Relaxed surfaces of MoTi4N5 (I4/m)

Miller indices refer to the conventional cell with roughly a = 6.7 Å, c = 4.2 Å. A slab's termination, or an adsorbate's site, needn't be the most stable one. Unless it was free, the lattice is the bulk crystal's, which may come from another functional.

A (001) slab (4 Mo, 20 N and 16 Ti atoms), relaxed in RPBE with the first 20 atoms held:
40
Lattice="6.7722 0 0 0 6.7722 0 0 0 21.1476" pbc="T T F"
N 0 0 9.499
Ti 4.729 0.739 9.499
N 2.688 1.298 9.499
Ti 0.739 2.043 9.499
N 5.474 2.688 9.499
Mo 3.386 3.386 9.499
N 1.298 4.084 9.499
Ti 6.034 4.729 9.499
N 4.084 5.474 9.499
Ti 2.043 6.034 9.499
Mo 0 0 11.648
N 4.684 0.698 11.648
Ti 2.648 1.343 11.648
N 0.698 2.088 11.648
Ti 5.429 2.648 11.648
N 3.386 3.386 11.648
Ti 1.343 4.125 11.648
N 6.074 4.684 11.648
Ti 4.125 5.429 11.648
N 2.088 6.074 11.648
N 4.701 0.696 7.294
N 0.696 2.071 7.294
N 3.386 3.386 7.258
N 6.076 4.701 7.294
N 2.071 6.076 7.294
Mo 0 0 7.509
Ti 2.676 1.35 7.479
Ti 5.422 2.676 7.479
Ti 1.35 4.097 7.479
Ti 4.097 5.422 7.479
Mo 3.386 3.386 13.639
Ti 4.736 0.711 13.669
Ti 0.711 2.036 13.669
Ti 6.062 4.736 13.669
Ti 2.036 6.062 13.669
N 0 0 13.89
N 2.69 1.315 13.853
N 5.457 2.69 13.853
N 1.315 4.083 13.853
N 4.083 5.457 13.853

A (001) slab with CO added as an adsorbate (1 C, 4 Mo, 20 N, 1 O and 16 Ti atoms), relaxed in RPBE with the first 20 atoms held:
42
Lattice="6.7722 0 0 0 6.7722 0 0 0 21.1476" pbc="T T F"
N 4.701 0.696 6.044
N 0.696 2.071 6.044
N 3.386 3.386 6.008
N 6.076 4.701 6.044
N 2.071 6.076 6.044
Ti 2.676 1.35 6.229
Ti 5.422 2.676 6.229
Ti 1.35 4.097 6.229
Ti 4.097 5.422 6.229
Mo 0 0 6.259
N 0 0 8.249
Ti 4.729 0.739 8.249
N 2.688 1.298 8.249
Ti 0.739 2.043 8.249
N 5.474 2.688 8.249
Mo 3.386 3.386 8.249
N 1.298 4.084 8.249
Ti 6.034 4.729 8.249
N 4.084 5.474 8.249
Ti 2.043 6.034 8.249
N 4.698 0.696 10.433
Ti 2.684 1.368 10.415
N 0.696 2.073 10.433
Ti 5.402 2.683 10.415
N 3.385 3.385 10.391
Ti 1.369 4.086 10.415
N 6.075 4.698 10.433
Ti 4.087 5.401 10.415
N 2.073 6.074 10.433
Mo 0 0 10.596
Ti 4.762 0.665 12.457
Ti 0.666 2.008 12.457
Ti 6.105 4.761 12.457
Ti 2.009 6.104 12.457
N 2.681 1.288 12.554
N 5.481 2.681 12.555
N 1.289 4.089 12.554
N 4.089 5.481 12.554
Mo 3.384 3.384 12.666
N -0.001 6.771 12.791
C 3.385 3.384 14.637
O 3.385 3.383 15.812

A (001) slab (4 Mo, 20 N and 16 Ti atoms), relaxed in RPBE with the first 20 atoms held:
40
Lattice="6.7722 0 0 0 6.7722 0 0 0 21.1476" pbc="T T F"
N 4.701 0.696 6.044
N 0.696 2.071 6.044
N 3.386 3.386 6.008
N 6.076 4.701 6.044
N 2.071 6.076 6.044
Ti 2.676 1.35 6.229
Ti 5.422 2.676 6.229
Ti 1.35 4.097 6.229
Ti 4.097 5.422 6.229
Mo 0 0 6.259
N 0 0 8.249
Ti 4.729 0.739 8.249
N 2.688 1.298 8.249
Ti 0.739 2.043 8.249
N 5.474 2.688 8.249
Mo 3.386 3.386 8.249
N 1.298 4.084 8.249
Ti 6.034 4.729 8.249
N 4.084 5.474 8.249
Ti 2.043 6.034 8.249
N 4.693 0.7 10.421
Ti 2.653 1.334 10.422
N 0.7 2.079 10.421
Ti 5.438 2.653 10.422
N 3.386 3.386 10.392
Ti 1.333 4.119 10.422
N 6.072 4.693 10.421
Ti 4.119 5.438 10.421
N 2.079 6.072 10.421
Mo 0 -0.001 10.581
Mo 3.385 3.384 12.39
Ti 4.744 0.691 12.452
Ti 0.69 2.028 12.452
Ti 6.081 4.744 12.452
Ti 2.028 6.082 12.452
N 2.694 1.322 12.62
N 5.449 2.694 12.619
N 1.322 4.077 12.619
N 4.077 5.449 12.618
N -0.001 0 12.771
